Relaxed surfaces of AlCo2Ge2 (P-3m1)

Miller indices refer to the conventional cell with roughly a = 4.0 Å, c = 4.8 Å. A slab's termination, or an adsorbate's site, needn't be the most stable one. Unless it was free, the lattice is the bulk crystal's, which may come from another functional.

A (0001) slab (2 Al, 4 Co and 4 Ge atoms), relaxed in RPBE:
10
Lattice="4.1132 0 0 -2.0566 3.5621 0 0 0 22.1292" pbc="T T F"
Ge 0 2.375 7.043
Co 2.057 1.187 7.891
Al 0 0 8.549
Co 0 2.375 9.462
Ge 2.057 1.187 10.269
Ge 0 2.375 11.86
Co 2.057 1.187 12.668
Al 0 0 13.581
Co 0 2.375 14.238
Ge 2.057 1.187 15.086

A (0001) slab with C added as an adsorbate (6 Al, 1 C, 12 Co and 12 Ge atoms), relaxed in RPBE with the first 15 atoms held:
31
Lattice="0 7.1243 0 -6.1698 3.5621 0 0 0 22.1292" pbc="T T F"
Ge -4.113 2.375 5.793
Ge 0 2.375 5.793
Ge -2.057 5.937 5.793
Co -2.057 1.187 6.641
Co -4.113 4.75 6.641
Co 0 4.75 6.641
Al 0 0 7.299
Al -2.057 3.562 7.299
Al -4.113 7.124 7.299
Co -4.113 2.375 8.212
Co 0 2.375 8.212
Co -2.057 5.937 8.212
Ge -2.057 1.187 9.019
Ge -4.113 4.75 9.019
Ge 0 4.75 9.019
Ge -6.163 5.941 10.576
Ge -2.084 5.914 10.594
Ge -4.096 9.485 10.587
Co 0 4.713 11.416
Co -2.074 8.305 11.419
Co -4.071 4.773 11.588
Al -0.092 7.055 12.151
Al -1.994 3.549 12.323
Al -4.067 7.157 12.37
Co -4.139 2.52 12.938
Co -6.072 5.842 12.922
Co -1.997 5.943 12.972
C -4.884 4.353 13.315
Ge -6.091 8.264 13.844
Ge -2.051 1.226 13.858
Ge -3.408 4.817 14.52

A (0001) slab with C added as an adsorbate (6 Al, 1 C, 12 Co and 12 Ge atoms), relaxed in RPBE with the first 15 atoms held:
31
Lattice="0 7.1243 0 -6.1698 3.5621 0 0 0 22.1292" pbc="T T F"
Ge -4.113 2.375 5.793
Ge 0 2.375 5.793
Ge -2.057 5.937 5.793
Co -2.057 1.187 6.641
Co -4.113 4.75 6.641
Co 0 4.75 6.641
Al 0 0 7.299
Al -2.057 3.562 7.299
Al -4.113 7.124 7.299
Co -4.113 2.375 8.212
Co 0 2.375 8.212
Co -2.057 5.937 8.212
Ge -2.057 1.187 9.019
Ge -4.113 4.75 9.019
Ge 0 4.75 9.019
Ge -2.05 5.933 10.547
Ge -4.105 2.373 10.606
Ge -6.164 5.93 10.606
Co -2.029 1.184 11.405
Co -4.096 4.727 11.405
Co -6.161 8.307 11.655
Al -4.1 7.117 12.179
Al -6.136 3.549 12.368
Al -2.028 3.539 12.368
Co -2.07 5.945 12.884
Co -4.035 2.359 12.984
Co -6.118 5.877 12.984
C -0.584 5.087 13.43
Ge -2.004 1.166 13.83
Ge -4.068 4.715 13.83
Ge -5.35 7.838 14.51

A (0001) slab (6 Al, 12 Co and 12 Ge atoms), relaxed in RPBE with the first 15 atoms held:
30
Lattice="0 7.1243 0 -6.1698 3.5621 0 0 0 22.1292" pbc="T T F"
Ge -4.113 2.375 5.793
Ge 0 2.375 5.793
Ge -2.057 5.937 5.793
Co -2.057 1.187 6.641
Co -4.113 4.75 6.641
Co 0 4.75 6.641
Al 0 0 7.299
Al -2.057 3.562 7.299
Al -4.113 7.124 7.299
Co -4.113 2.375 8.212
Co 0 2.375 8.212
Co -2.057 5.937 8.212
Ge -2.057 1.187 9.019
Ge -4.113 4.75 9.019
Ge 0 4.75 9.019
Ge -4.098 2.375 10.611
Ge -6.155 5.937 10.61
Ge -2.041 5.937 10.611
Co -2.037 1.187 11.417
Co -4.094 4.75 11.417
Co -6.15 8.312 11.417
Al -6.153 3.562 12.322
Al -2.04 3.563 12.32
Al -4.096 7.124 12.321
Co -4.097 2.374 12.992
Co -6.154 5.938 12.991
Co -2.041 5.937 12.992
Ge -2.04 1.188 13.833
Ge -4.097 4.749 13.832
Ge -6.154 8.312 13.833

A (0001) slab with CH3 added as an adsorbate (6 Al, 1 C, 12 Co, 12 Ge and 3 H atoms), relaxed in RPBE with the first 15 atoms held:
34
Lattice="0 7.1243 0 -6.1698 3.5621 0 0 0 22.1292" pbc="T T F"
Ge -4.113 2.375 5.793
Ge 0 2.375 5.793
Ge -2.057 5.937 5.793
Co -2.057 1.187 6.641
Co -4.113 4.75 6.641
Co 0 4.75 6.641
Al 0 0 7.299
Al -2.057 3.562 7.299
Al -4.113 7.124 7.299
Co -4.113 2.375 8.212
Co 0 2.375 8.212
Co -2.057 5.937 8.212
Ge -2.057 1.187 9.019
Ge -4.113 4.75 9.019
Ge 0 4.75 9.019
Ge -4.113 2.377 10.6
Ge -6.167 5.936 10.6
Ge -2.059 5.936 10.6
Co -2.057 1.187 11.401
Co 0 4.75 11.401
Co -4.113 4.75 11.471
Al -6.161 3.567 12.36
Al -2.065 3.567 12.36
Al -4.113 7.114 12.36
Co -0.018 2.385 12.943
Co -2.038 5.948 12.943
Co -4.113 9.478 12.943
Ge -2.057 1.187 13.833
Ge 0 4.75 13.833
Ge -4.113 4.75 13.931
C -4.113 4.75 15.935
H -5.009 4.222 16.282
H -3.209 4.237 16.282
H -4.122 5.789 16.282
